Relaxed point defects in ZnMo2O7 (P21)

Each is one defect in a periodic cell, named by the atoms that it adds and removes. Nearby atoms may have rearranged, and its site needn't be the most stable one. Unless it was free, the lattice is the bulk crystal's, which may come from another functional.

One O vacancy (Mo12O41Zn6, charge +2), loosely relaxed in r2SCAN:
59
Lattice="4.9457 0 8.4462 5.2569 -8.8428 0.6955 10.825 0 -6.3597" pbc="T T T"
O 12.609 -4.184 -5.329
O 15.797 -8.723 -4.183
Mo 12.714 -3.536 -3.549
O 9.046 -3.728 -3.401
O 11.977 -2.005 -3.18
Zn 11.435 -0.126 -3.135
O 14.27 -3.727 -2.782
O 11.68 -4.657 -2.716
O 9.639 -0.032 -2.171
O 9.295 -6.495 -1.887
Zn 9.873 -4.601 -1.824
O 12.326 -7.918 -1.554
Mo 8.635 -8.043 -1.493
O 14.624 -6.22 -1.25
Zn 15.051 -4.266 -1.083
O 17.568 -8.181 -0.83
O 8.117 -4.116 -0.783
Mo 13.85 -7.696 -0.746
O 5.386 -4.716 -0.607
O 7.31 -6.692 -0.095
O 10.729 -4.438 -0.029
O 13.434 -3.632 -0.046
Mo 6.941 -5.021 0.09
O 8.941 -8.716 0.243
O 16.079 -4.466 0.568
O 12.801 -6.259 0.665
Mo 12.265 -4.608 0.785
O 13.883 -8.596 1.05
O 18.047 -6.391 1.216
Mo 17.623 -4.722 1.341
Mo 3.623 -0.31 1.357
O 3.314 -1.988 1.502
O 19.389 -8.675 1.62
O 7.002 -4.485 1.938
Mo 8.529 -0.025 2.126
O 12.118 -4.104 2.56
O 7.705 -1.658 2.644
Mo 14.013 -0.283 2.726
O 10.436 -8.739 2.833
O 7.599 -8.336 2.864
O 13.682 -1.966 2.929
Mo 7.387 -3.368 3.316
O 15.366 -8.828 3.467
O 12.872 -7.656 3.605
O 8.786 -3.941 4.105
O 17.965 -8.255 4.178
Mo 12.436 -3.438 4.318
O 6.084 -3.418 4.412
Zn 10.987 -8.387 4.604
Zn 11.224 -0.023 4.62
O 4.04 -0.351 4.687
O 11.753 -1.904 4.772
O 11.383 -4.551 5.163
O 9.402 -0.252 5.385
O 9.167 -6.555 5.698
Zn 9.592 -4.661 5.94
O 12.015 -8.349 6.183
Mo 8.325 -8.014 6.23
O 7.986 -3.84 6.774

One O vacancy (Mo12O41Zn6, charge +1, atomic moments summing to 0.9 μB), loosely relaxed in r2SCAN:
59
Lattice="4.9457 0 8.4462 5.2569 -8.8428 0.6955 10.825 0 -6.3597" pbc="T T T"
O 12.577 -4.223 -5.314
O 15.804 -8.715 -4.199
Mo 12.677 -3.548 -3.547
O 9.072 -3.689 -3.432
O 11.953 -2.009 -3.153
Zn 11.452 -0.12 -3.147
O 14.223 -3.772 -2.792
O 11.642 -4.671 -2.716
O 9.653 -0.066 -2.212
O 9.281 -6.435 -1.922
Zn 9.848 -4.545 -1.806
O 12.332 -7.96 -1.554
Mo 8.607 -7.964 -1.464
O 14.638 -6.257 -1.202
Zn 15.092 -4.307 -1.103
O 17.595 -8.19 -0.838
O 8.139 -3.998 -0.806
Mo 13.862 -7.754 -0.745
O 5.397 -4.667 -0.63
O 7.4 -6.589 -0.062
O 13.478 -3.656 -0.06
O 10.74 -4.354 -0.036
Mo 6.969 -4.91 0.086
O 8.923 -8.695 0.26
O 12.724 -6.257 0.642
O 16.056 -4.516 0.618
Mo 12.27 -4.59 0.773
O 13.906 -8.575 1.028
O 18.061 -6.413 1.219
Mo 17.614 -4.747 1.358
Mo 3.587 -0.331 1.352
O 3.227 -2.005 1.48
O 19.392 -8.671 1.62
O 6.998 -4.386 1.874
Mo 8.539 -0.124 2.118
O 7.773 -1.731 2.47
O 12.145 -4.099 2.557
Mo 14.005 -0.26 2.727
O 10.401 -8.816 2.829
O 10.125 -0.092 2.787
O 7.591 -8.324 2.878
O 13.669 -1.942 2.921
Mo 7.404 -3.384 3.431
O 12.821 -7.796 3.644
O 8.882 -3.958 4.127
O 17.965 -8.23 4.19
Mo 12.441 -3.437 4.316
O 5.992 -3.523 4.434
Zn 11.059 -8.407 4.571
Zn 11.182 -0.034 4.606
O 4.091 -0.324 4.695
O 11.737 -1.911 4.776
O 11.438 -4.577 5.175
O 9.371 -0.193 5.428
O 9.163 -6.531 5.704
Zn 9.602 -4.625 5.937
O 11.983 -8.291 6.241
Mo 8.349 -8.001 6.227
O 7.951 -3.836 6.79

One Zn vacancy (Mo12O42Zn5, charge -2), loosely relaxed in r2SCAN:
59
Lattice="4.9457 0 8.4462 5.2569 -8.8428 0.6955 10.825 0 -6.3597" pbc="T T T"
O 10.704 -0.238 -5.315
O 12.405 -3.994 -5.245
O 13.293 -8.219 -4.103
O 9.036 -3.719 -3.475
Mo 12.782 -3.342 -3.412
O 11.698 -4.547 -2.698
O 14.37 -3.739 -2.737
O 12.179 -1.929 -2.722
O 9.291 -0.355 -2.377
O 9.299 -6.376 -1.977
Zn 9.913 -4.508 -1.851
Mo 8.611 -7.926 -1.554
O 12.12 -7.998 -1.488
O 14.606 -6.491 -1.248
Zn 15.118 -4.611 -1.13
Mo 13.767 -7.974 -0.832
O 8.234 -3.817 -0.83
O 17.513 -7.922 -0.735
O 5.477 -4.387 -0.655
O 7.411 -6.382 -0.084
O 13.474 -3.869 -0.075
O 10.711 -4.483 -0.015
Mo 7.036 -4.703 0.062
O 8.862 -8.643 0.167
O 12.657 -6.407 0.718
O 15.995 -4.502 0.659
Mo 12.245 -4.735 0.792
O 14.053 -8.655 0.955
Mo 3.525 -0.21 1.314
O 18.059 -6.263 1.489
Mo 17.533 -4.615 1.498
O 19.203 -8.701 1.568
O 3.003 -1.865 1.566
O 7.002 -4.179 1.841
Mo 8.799 -0.263 2.039
O 5.139 -0.028 2.001
O 8.402 -1.944 2.192
O 12.097 -4.216 2.562
Mo 14.033 -0.378 2.653
O 7.76 -7.962 2.781
O 13.495 -2.049 2.833
O 15.636 -8.801 3.436
O 12.862 -8.205 3.616
Mo 7.189 -3.449 3.59
Zn 5.851 -0.059 3.865
O 6.448 -1.93 4.024
O 8.765 -3.645 4.309
Mo 12.42 -3.394 4.273
O 6.183 -4.584 4.426
O 4 -0.112 4.591
O 11.744 -1.875 4.806
O 11.363 -4.489 5.138
Zn 16.509 -8.826 5.248
O 9.303 -0.175 5.289
O 9.019 -6.292 5.845
Zn 9.529 -4.44 5.992
O 11.954 -8.15 6.231
Mo 8.256 -7.839 6.226
O 7.899 -3.688 6.965

One Zn vacancy (Mo12O42Zn5, charge -1, atomic moments summing to 0.8 μB), loosely relaxed in r2SCAN:
59
Lattice="4.9457 0 8.4462 5.2569 -8.8428 0.6955 10.825 0 -6.3597" pbc="T T T"
O 10.768 -0.243 -5.286
O 12.524 -4.075 -5.184
O 13.321 -8.282 -4.169
Mo 12.855 -3.346 -3.477
O 9.051 -3.7 -3.421
O 14.379 -3.844 -2.828
O 12.229 -1.784 -2.72
O 11.674 -4.271 -2.589
O 9.331 -0.433 -2.407
O 9.315 -6.345 -1.902
Zn 9.826 -4.444 -1.748
O 12.161 -8.062 -1.542
Mo 8.57 -7.883 -1.518
O 14.635 -6.561 -1.324
Zn 15.141 -4.712 -1.1
Mo 13.803 -8.043 -0.879
O 8.195 -3.75 -0.759
O 17.563 -7.93 -0.696
O 5.433 -4.308 -0.669
O 13.524 -3.909 -0.153
O 7.341 -6.328 -0.091
O 10.735 -4.444 0.025
Mo 6.971 -4.653 0.082
O 8.666 -8.664 0.229
O 12.655 -6.431 0.645
O 15.984 -4.673 0.744
Mo 12.296 -4.753 0.759
O 14.07 -8.687 0.92
Mo 3.376 -0.077 1.377
O 19.324 -8.786 1.529
O 18.107 -6.353 1.533
Mo 17.551 -4.731 1.512
O 2.738 -1.722 1.815
O 6.919 -4.167 1.873
Mo 8.784 -0.269 2.012
O 8.418 -1.953 2.19
O 12.223 -4.28 2.543
O 10.277 -8.823 2.63
Mo 14.111 -0.428 2.633
O 7.793 -7.661 2.795
O 13.61 -2.107 2.83
O 15.583 -8.745 3.462
O 12.794 -8.224 3.536
Mo 7.165 -3.43 3.605
Zn 5.859 -0.013 3.814
O 6.438 -1.895 3.988
Mo 12.459 -3.422 4.25
O 8.742 -3.641 4.317
O 6.147 -4.534 4.479
O 4 -0.143 4.472
Zn 11.257 -0.011 4.515
O 11.731 -1.903 4.7
O 11.383 -4.504 5.109
O 9.282 -0.14 5.371
O 9.084 -6.342 5.893
Zn 9.545 -4.473 5.95
O 11.951 -8.072 6.18
Mo 8.325 -7.901 6.217
O 7.847 -3.79 6.932

One interstitial O atom (Mo12O43Zn6, charge -2), loosely relaxed in r2SCAN:
61
Lattice="4.9457 0 8.4462 5.2569 -8.8428 0.6955 10.825 0 -6.3597" pbc="T T T"
O 12.124 -3.242 -5.623
O 13.459 -5.042 -5.041
O 10.54 -0.136 -5.046
O 13.098 -8.217 -4.115
Mo 12.815 -3.8 -3.713
O 8.974 -3.809 -3.493
Zn 11.507 -0.409 -3.265
O 12.122 -2.215 -3.203
O 11.616 -4.841 -2.942
O 14.25 -3.894 -2.68
O 9.654 -0.284 -2.338
Zn 9.963 -4.478 -1.901
O 9.423 -6.372 -1.82
O 12.332 -8.138 -1.447
Mo 8.739 -7.909 -1.397
O 14.684 -6.437 -1.252
Zn 15.199 -4.527 -1.032
O 17.479 -8.214 -0.903
Mo 13.946 -7.94 -0.811
O 5.526 -4.704 -0.835
O 8.225 -3.903 -0.819
O 10.88 -4.192 -0.177
O 13.666 -3.75 0.044
O 7.551 -6.452 0.094
Mo 7.018 -4.801 0.054
O 9.106 -8.629 0.305
O 12.656 -6.304 0.543
O 16.153 -4.702 0.749
Mo 12.327 -4.617 0.727
O 14.161 -8.497 0.989
O 18.249 -6.327 1.217
Mo 3.731 -0.262 1.418
Mo 17.682 -4.532 1.634
O 3.736 -1.96 1.577
O 19.1 -8.698 1.663
O 6.828 -4.143 1.782
O 8.174 -1.896 2.014
Mo 8.77 -0.27 2.042
O 12.086 -4.234 2.509
Mo 13.901 -0.337 2.684
O 7.545 -8.458 2.827
O 10.345 -0.259 2.787
O 13.363 -2.011 2.851
O 10.366 -8.453 2.992
Mo 7.089 -3.345 3.508
O 12.949 -8.174 3.712
O 6.346 -1.829 3.969
O 8.689 -3.498 4.177
Mo 12.377 -3.428 4.248
O 6.155 -4.491 4.409
Zn 11.226 -0.074 4.62
Zn 11.111 -8.763 4.795
O 11.759 -1.938 4.92
O 11.259 -4.542 5.004
O 8.669 -6.21 5.322
O 9.405 -0.162 5.413
O 9.386 -8.671 5.729
Zn 9.424 -4.492 5.842
Mo 8.072 -7.586 6.27
O 12.083 -8.116 6.397
O 7.995 -3.668 6.957

One interstitial O atom (Mo12O43Zn6, charge -1, atomic moments summing to 0.8 μB), loosely relaxed in r2SCAN:
61
Lattice="4.9457 0 8.4462 5.2569 -8.8428 0.6955 10.825 0 -6.3597" pbc="T T T"
O 11.997 -3.469 -5.514
O 13.581 -4.722 -5.095
O 10.583 -0.069 -4.968
O 13.114 -8.226 -4.119
Mo 12.825 -3.615 -3.612
O 9.039 -3.826 -3.539
Zn 11.488 -0.255 -3.183
O 12.068 -2.087 -3.135
O 11.731 -4.746 -2.841
O 14.303 -3.725 -2.663
O 9.641 -0.195 -2.304
O 9.411 -6.405 -1.868
Zn 9.95 -4.513 -1.92
O 12.293 -8.134 -1.461
Mo 8.689 -7.925 -1.424
O 14.596 -6.372 -1.268
Zn 15.187 -4.492 -1.072
O 8.199 -3.899 -0.886
O 17.512 -8.239 -0.806
Mo 13.887 -7.881 -0.79
O 5.483 -4.651 -0.824
O 10.819 -4.22 -0.174
O 7.508 -6.44 0.027
Mo 7.006 -4.782 0.013
O 13.598 -3.749 -0.01
O 8.992 -8.626 0.304
O 12.622 -6.303 0.558
Mo 12.283 -4.613 0.711
O 16.112 -4.599 0.686
O 14.137 -8.471 0.998
O 18.114 -6.371 1.291
Mo 3.635 -0.218 1.423
Mo 17.665 -4.662 1.518
O 3.464 -1.913 1.598
O 19.28 -8.635 1.672
O 6.855 -4.146 1.754
O 8.254 -1.924 2.03
Mo 8.788 -0.279 2.041
O 12.081 -4.154 2.489
Mo 13.973 -0.306 2.726
O 10.359 -0.203 2.797
O 10.358 -8.546 2.935
O 7.539 -8.3 2.898
O 13.5 -1.979 2.866
Mo 7.135 -3.431 3.498
O 12.93 -8.219 3.708
O 6.419 -1.913 3.98
Zn 5.922 -0.011 4.016
O 8.74 -3.635 4.155
Mo 12.415 -3.467 4.245
O 6.171 -4.575 4.373
Zn 11.204 -0.107 4.629
O 11.783 -1.965 4.874
O 4.104 -0.063 4.877
O 11.341 -4.598 5.027
O 9.366 -0.205 5.432
O 8.824 -6.327 5.541
Zn 9.494 -4.515 5.825
Mo 8.204 -7.792 6.282
O 12.035 -8.134 6.354
O 7.94 -3.757 6.871

One interstitial Zn atom (Mo12O42Zn7, charge +2), loosely relaxed in r2SCAN:
61
Lattice="4.9457 0 8.4462 5.2569 -8.8428 0.6955 10.825 0 -6.3597" pbc="T T T"
Mo 14.614 -8.144 -5.064
O 12.435 -4.386 -5.134
O 10.303 -0.55 -5.024
O 15.427 -6.597 -4.662
O 9.093 -3.866 -3.448
Mo 12.705 -3.63 -3.44
Zn 11.403 -0.311 -3.247
Zn 15.568 -5.614 -3.095
O 12.036 -2.116 -2.938
O 14.364 -3.942 -2.818
O 11.705 -4.719 -2.539
O 9.624 -0.049 -2.423
O 9.369 -6.539 -1.888
Zn 9.817 -4.656 -1.744
Mo 8.648 -8.084 -1.551
O 12.314 -8.082 -1.609
O 14.619 -6.261 -1.416
O 17.476 -8.225 -0.904
Mo 13.845 -7.816 -0.857
Zn 15.03 -4.25 -0.902
O 8.116 -4.044 -0.806
O 5.382 -4.742 -0.64
O 3.546 -0.069 -0.537
O 13.308 -3.622 -0.164
O 7.419 -6.637 -0.062
Mo 6.952 -4.98 0.082
O 10.672 -4.537 0.097
O 12.843 -6.289 0.535
O 13.986 -8.663 0.831
Mo 12.265 -4.671 0.759
O 15.883 -4.311 0.8
O 17.779 -6.4 1.228
Mo 3.401 -0.483 1.26
Mo 17.442 -4.728 1.487
O 3.035 -2.165 1.481
O 19.423 -8.451 1.586
O 6.916 -4.431 1.875
Mo 8.681 -0.445 1.897
O 8.17 -2.122 2.054
O 4.906 -0.11 2.057
O 12.342 -4.176 2.563
O 10.235 -0.24 2.637
O 7.35 -8.448 2.722
O 12.798 -8.347 3.481
Mo 7.177 -3.453 3.501
Zn 5.856 -0.101 3.822
O 6.429 -1.98 4.018
O 18.001 -8.11 4.135
O 6.018 -4.61 4.338
O 8.665 -3.684 4.332
Mo 12.453 -3.578 4.331
O 12.061 -1.898 4.434
Zn 11.195 -0.128 4.438
O 4.034 -0.142 4.659
O 11.279 -4.476 5.236
O 9.406 -0.299 5.308
O 8.801 -6.331 5.613
Zn 9.451 -4.532 6.033
O 12.031 -8.244 6.145
Mo 8.211 -7.878 6.144
O 7.842 -3.825 7.019

One interstitial Zn atom (Mo12O42Zn7, charge +1, atomic moments summing to 0.9 μB), loosely relaxed in r2SCAN:
61
Lattice="4.9457 0 8.4462 5.2569 -8.8428 0.6955 10.825 0 -6.3597" pbc="T T T"
O 12.391 -4.357 -5.158
Mo 14.625 -8.212 -5.065
O 10.365 -0.535 -4.962
O 15.349 -6.612 -4.744
O 9.072 -3.777 -3.394
Mo 12.715 -3.657 -3.443
Zn 11.412 -0.342 -3.128
O 14.366 -4.027 -2.925
O 12.096 -2.137 -2.86
O 11.702 -4.751 -2.551
O 9.591 -0.189 -2.388
O 9.309 -6.453 -1.841
Zn 9.837 -4.575 -1.701
O 12.316 -8.073 -1.598
Mo 8.565 -7.998 -1.53
O 14.682 -6.356 -1.507
Zn 15.218 -4.335 -0.969
Mo 13.883 -7.835 -0.89
O 17.458 -8.272 -0.784
O 5.358 -4.531 -0.755
O 8.149 -4.002 -0.725
O 13.534 -3.6 -0.256
O 7.265 -6.577 -0.117
Mo 6.871 -4.896 0.056
O 10.819 -4.303 0.051
O 8.65 -8.833 0.183
O 12.849 -6.207 0.462
Mo 12.411 -4.555 0.69
O 14.054 -8.546 0.864
O 15.823 -4.759 0.853
Mo 3.315 -0.423 1.282
O 17.945 -6.582 1.435
Mo 17.428 -4.924 1.526
O 2.981 -2.112 1.487
O 19.493 -8.675 1.607
O 6.729 -4.442 1.844
Mo 8.683 -0.306 1.934
O 4.835 -0.029 2.028
O 8.26 -1.998 2.104
O 12.509 -4.068 2.499
O 7.291 -8.394 2.8
Zn 4.975 -5.556 3.084
O 15.444 -8.84 3.447
O 12.698 -8.255 3.434
Mo 7.244 -3.38 3.464
Zn 5.818 -0.121 3.789
O 6.275 -1.989 3.937
O 18.023 -8.247 4.149
O 8.747 -3.744 4.289
Mo 12.445 -3.598 4.317
O 6.044 -4.629 4.354
O 11.88 -1.969 4.502
Zn 11.171 -0.118 4.508
O 3.999 -0.218 4.646
O 11.333 -4.649 5.124
O 9.36 -0.223 5.39
O 8.846 -6.428 5.723
Zn 9.414 -4.556 5.939
O 11.989 -8.183 6.092
Mo 8.229 -7.973 6.219
O 7.701 -3.97 6.961

O in place of one Zn atom (Mo12O43Zn5, charge +2), loosely relaxed in r2SCAN:
60
Lattice="4.9457 0 8.4462 5.2569 -8.8428 0.6955 10.825 0 -6.3597" pbc="T T T"
O 10.771 -0.851 -5.217
O 12.518 -4.133 -5.148
O 13.474 -8.599 -4.015
Mo 12.986 -3.073 -3.72
O 8.89 -3.767 -3.592
O 14.361 -3.72 -2.978
O 11.556 -3.743 -2.612
O 11.895 -2.311 -2.372
O 10.154 -0.167 -2.201
O 9.25 -6.233 -2.112
Zn 9.702 -4.329 -1.88
O 16.705 -8.514 -1.783
O 12.648 -8.624 -1.452
Mo 8.596 -7.729 -1.527
O 14.591 -6.457 -1.461
Zn 15.146 -4.601 -1.119
O 8.22 -3.591 -0.8
Mo 14.029 -7.922 -0.718
O 5.474 -4.202 -0.744
O 17.18 -7.839 -0.564
O 13.44 -4.018 -0.274
O 7.419 -6.195 -0.205
O 10.723 -4.751 -0.176
Mo 7.007 -4.528 0.025
O 8.752 -8.399 0.323
O 12.781 -6.639 0.406
Mo 12.263 -4.958 0.595
O 15.879 -4.703 0.766
O 14.419 -8.572 0.995
O 17.85 -6.561 1.5
Mo 17.424 -4.885 1.544
O 19.408 -8.762 1.57
O 6.98 -4.063 1.825
O 2.731 -1.489 1.883
Mo 8.631 -8.599 2.117
Mo 8.949 -0.2 2.092
O 8.568 -1.872 2.275
O 12.112 -4.54 2.364
O 13.393 -2.286 2.599
Mo 14.126 -0.706 2.633
O 10.212 -8.443 2.808
O 7.695 -7.379 2.771
O 12.902 -8.142 3.497
O 15.684 -8.646 3.627
Mo 7.148 -3.353 3.572
O 6.393 -1.804 3.866
Mo 12.285 -3.645 4.082
O 6.064 -4.423 4.42
O 8.664 -3.609 4.393
Zn 11.234 -8.742 4.48
O 11.51 -2.144 4.5
O 3.713 -0.111 4.517
Zn 11.321 -0.212 4.618
O 11.277 -4.758 4.977
Zn 9.53 -4.496 5.947
O 9.054 -6.451 6.113
O 12.01 -8.103 6.159
O 14.709 -8.832 6.265
Mo 8.198 -7.927 6.352
O 7.761 -4.042 6.962

O in place of one Zn atom (Mo12O43Zn5, charge +1, atomic moments summing to 0.9 μB), loosely relaxed in r2SCAN:
60
Lattice="4.9457 0 8.4462 5.2569 -8.8428 0.6955 10.825 0 -6.3597" pbc="T T T"
O 12.555 -4.128 -5.225
O 10.722 -0.848 -5.224
O 13.451 -8.586 -4.004
O 8.883 -3.793 -3.594
Mo 13.043 -3.123 -3.628
O 14.493 -3.707 -2.939
O 11.528 -3.814 -2.614
O 11.821 -2.377 -2.357
O 10.154 -0.137 -2.199
O 9.273 -6.282 -2.063
Zn 9.738 -4.376 -1.887
O 16.691 -8.511 -1.779
O 12.647 -8.593 -1.456
Mo 8.597 -7.799 -1.536
O 14.589 -6.42 -1.442
Zn 15.167 -4.546 -1.115
O 8.259 -3.61 -0.815
Mo 14.025 -7.89 -0.713
O 5.493 -4.126 -0.749
O 17.159 -7.791 -0.559
O 7.355 -6.188 -0.228
O 13.418 -4.019 -0.249
O 10.711 -4.771 -0.121
Mo 7.016 -4.514 0.01
O 8.74 -8.414 0.27
O 12.783 -6.654 0.419
Mo 12.26 -4.97 0.623
O 15.886 -4.606 0.753
O 14.43 -8.555 0.992
O 17.895 -6.499 1.467
Mo 17.454 -4.8 1.518
O 19.377 -8.737 1.587
O 7 -4.068 1.818
O 2.74 -1.51 1.794
Mo 8.613 -8.675 2.102
Mo 8.945 -0.191 2.085
O 8.574 -1.867 2.24
O 12.113 -4.566 2.394
O 13.34 -2.282 2.6
Mo 14.085 -0.7 2.633
O 7.616 -7.488 2.745
O 10.199 -8.501 2.821
O 12.895 -8.151 3.5
O 15.687 -8.646 3.614
Mo 7.167 -3.371 3.568
O 6.412 -1.825 3.881
Mo 12.278 -3.646 4.098
O 8.71 -3.604 4.346
O 6.129 -4.464 4.434
Zn 11.186 -8.768 4.488
O 11.513 -2.141 4.539
Zn 11.315 -0.214 4.614
O 3.691 -0.068 4.57
O 11.273 -4.758 4.997
O 9.438 -0.054 5.518
Zn 9.524 -4.453 5.959
O 9.077 -6.412 6.115
O 11.993 -8.135 6.153
Mo 8.177 -7.857 6.382
O 7.8 -3.95 6.926

O in place of one Mo atom (Mo11O43Zn6, charge +2), loosely relaxed in r2SCAN:
60
Lattice="4.9457 0 8.4462 5.2569 -8.8428 0.6955 10.825 0 -6.3597" pbc="T T T"
O 12.826 -2.89 -5.322
O 10.627 -0.107 -4.892
O 13.158 -8.26 -4.079
O 9.012 -3.512 -3.483
Mo 12.788 -3.334 -3.435
O 11.564 -4.497 -3.082
Zn 11.418 -0.128 -3.067
O 14.319 -3.928 -2.852
O 12.349 -1.853 -2.634
O 9.607 -0.365 -2.283
O 9.198 -6.209 -2.054
Zn 9.844 -4.357 -1.9
O 12.276 -8.236 -1.453
Mo 8.504 -7.707 -1.531
O 14.655 -6.556 -1.186
Zn 15.174 -4.687 -1.241
Mo 13.861 -8.051 -0.753
O 17.542 -8.066 -0.802
O 5.473 -4.27 -0.711
O 8.25 -3.755 -0.729
O 10.963 -4.34 -0.273
O 7.389 -6.302 -0.093
O 13.764 -3.96 -0.082
Mo 7.004 -4.619 0.096
O 8.777 -8.514 0.251
O 12.656 -6.426 0.607
Mo 12.38 -4.729 0.68
O 16.068 -4.515 0.818
O 14.056 -8.741 0.993
O 17.341 -4.899 1.015
O 3.299 -2.27 1.21
Mo 3.516 -0.361 1.206
O 17.587 -6.082 1.505
O 19.262 -8.479 1.652
O 6.987 -4.175 1.902
O 5.04 -0.135 1.949
Mo 8.78 -0.331 2.097
O 12.204 -4.186 2.436
O 8.454 -2.017 2.359
Mo 14.021 -0.274 2.745
O 13.555 -1.929 2.776
O 7.594 -8.429 2.859
O 15.554 -8.752 3.531
O 12.771 -8.281 3.587
Mo 7.208 -3.469 3.663
Zn 5.94 -0.08 3.884
O 6.413 -1.979 4.059
Mo 12.4 -3.453 4.19
O 6.165 -4.625 4.475
O 8.702 -3.679 4.561
O 11.554 -1.993 4.608
O 4.095 -0.189 4.603
Zn 11.117 -0.077 4.644
O 11.482 -4.668 5.047
O 9.242 -0.013 5.448
Zn 9.739 -4.598 5.944
O 8.948 -6.371 5.972
Mo 8.33 -7.972 6.219
O 11.887 -7.993 6.207
O 7.474 -4.075 7.062

O in place of one Mo atom (Mo11O43Zn6, charge -2), loosely relaxed in r2SCAN:
60
Lattice="4.9457 0 8.4462 5.2569 -8.8428 0.6955 10.825 0 -6.3597" pbc="T T T"
O 10.56 -0.245 -5.139
O 12.549 -3.911 -4.898
O 9.061 -3.763 -3.274
Mo 12.728 -3.501 -3.252
Zn 11.43 -0.123 -3.247
O 12.042 -1.9 -2.901
O 14.419 -3.686 -2.688
O 9.558 -0.177 -2.441
O 11.738 -4.647 -2.298
O 9.37 -6.282 -1.77
Zn 9.96 -4.399 -1.569
O 12.274 -8.089 -1.539
Mo 8.699 -7.847 -1.462
O 14.614 -6.372 -1.222
Zn 15.207 -4.496 -1.13
O 5.353 -4.292 -0.943
O 17.332 -8.072 -0.816
Mo 13.857 -7.892 -0.84
O 8.179 -3.801 -0.719
O 7.2 -6.318 -0.106
Mo 6.82 -4.643 -0.028
O 13.764 -3.938 0.145
O 10.841 -4.187 0.244
O 8.902 -8.465 0.292
O 12.586 -6.45 0.568
O 16.399 -4.785 0.754
O 14.12 -8.606 0.911
Mo 12.388 -4.754 0.869
O 13.799 -0.301 0.897
O 17.665 -4.657 1.062
O 18.822 -6.71 1.318
O 6.684 -4.155 1.75
O 3.524 -1.651 1.664
O 8.115 -2.011 1.939
Mo 8.734 -0.385 1.955
Mo 8.836 -8.813 2.134
Mo 13.904 -0.535 2.625
O 12.397 -4.52 2.667
O 10.284 -0.381 2.744
O 10.281 -8.201 2.927
O 7.417 -8.104 2.858
O 13.392 -2.227 2.935
Mo 7.063 -3.342 3.458
O 12.901 -8.282 3.599
O 6.305 -1.838 3.903
O 18.018 -8.349 4.181
O 8.653 -3.448 4.194
Mo 12.512 -3.469 4.343
O 6.151 -4.514 4.354
Zn 11.228 -0.147 4.55
Zn 11.079 -8.74 4.677
O 11.775 -1.989 4.943
O 11.347 -4.607 5.023
O 8.571 -6.152 5.15
O 9.422 -0.098 5.406
O 9.422 -8.699 5.652
Zn 9.455 -4.554 5.709
O 12.089 -8.057 6.247
Mo 8.101 -7.579 6.154
O 7.526 -3.877 6.642

O in place of one Mo atom (Mo11O43Zn6, charge -4), loosely relaxed in r2SCAN:
60
Lattice="4.9457 0 8.4462 5.2569 -8.8428 0.6955 10.825 0 -6.3597" pbc="T T T"
O 10.599 -0.084 -4.918
O 12.254 -4.057 -4.773
O 13.051 -8.284 -4.081
O 9.097 -3.825 -3.263
Mo 12.581 -3.572 -3.177
Zn 11.502 -0.064 -2.994
O 14.312 -3.772 -2.768
O 11.957 -1.936 -2.836
O 9.618 -0.046 -2.221
O 11.66 -4.682 -2.103
O 9.226 -6.304 -1.87
Zn 9.82 -4.449 -1.48
Mo 8.644 -7.868 -1.379
O 12.298 -8.076 -1.345
Zn 15.235 -4.304 -1.17
O 14.547 -6.215 -1.126
O 5.247 -4.305 -1.021
O 8.045 -3.78 -0.793
Mo 13.879 -7.746 -0.669
O 17.47 -8.038 -0.631
O 7.137 -6.344 -0.175
Mo 6.696 -4.66 -0.097
O 13.458 -3.765 0.073
O 16.351 -3.61 0.22
O 8.924 -8.341 0.411
O 10.598 -4.238 0.352
O 12.543 -6.359 0.674
Mo 12.227 -4.658 0.891
O 14.276 -8.303 1.111
O 13.85 -0.293 1.132
O 3.287 -1.793 1.492
Mo 3.563 -0.118 1.484
O 6.55 -4.127 1.633
O 8.169 -1.873 1.737
Mo 8.786 -0.317 2.057
O 12.331 -4.331 2.68
Mo 13.954 -0.448 2.842
O 10.3 -0.464 2.933
O 10.344 -8.634 2.977
O 7.52 -8.183 3.031
O 13.497 -2.148 3.155
O 8.853 -3.896 3.476
Mo 7.109 -3.677 3.501
O 12.907 -8.328 3.776
O 6.328 -2.116 3.786
O 6.151 -4.984 4.119
Zn 5.889 -0.246 4.069
Mo 12.528 -3.457 4.427
Zn 11.253 -0.155 4.73
O 8.877 -6.377 4.936
O 4.223 -0.099 5.042
O 11.384 -4.633 5.064
O 11.799 -2.007 5.118
Zn 9.414 -4.606 5.518
O 7.719 -3.536 5.587
O 9.457 -0.114 5.596
Mo 8.348 -7.596 6.128
O 12.068 -8.306 6.374
O 6.791 -4.264 6.529
O 8.555 -6.696 7.577
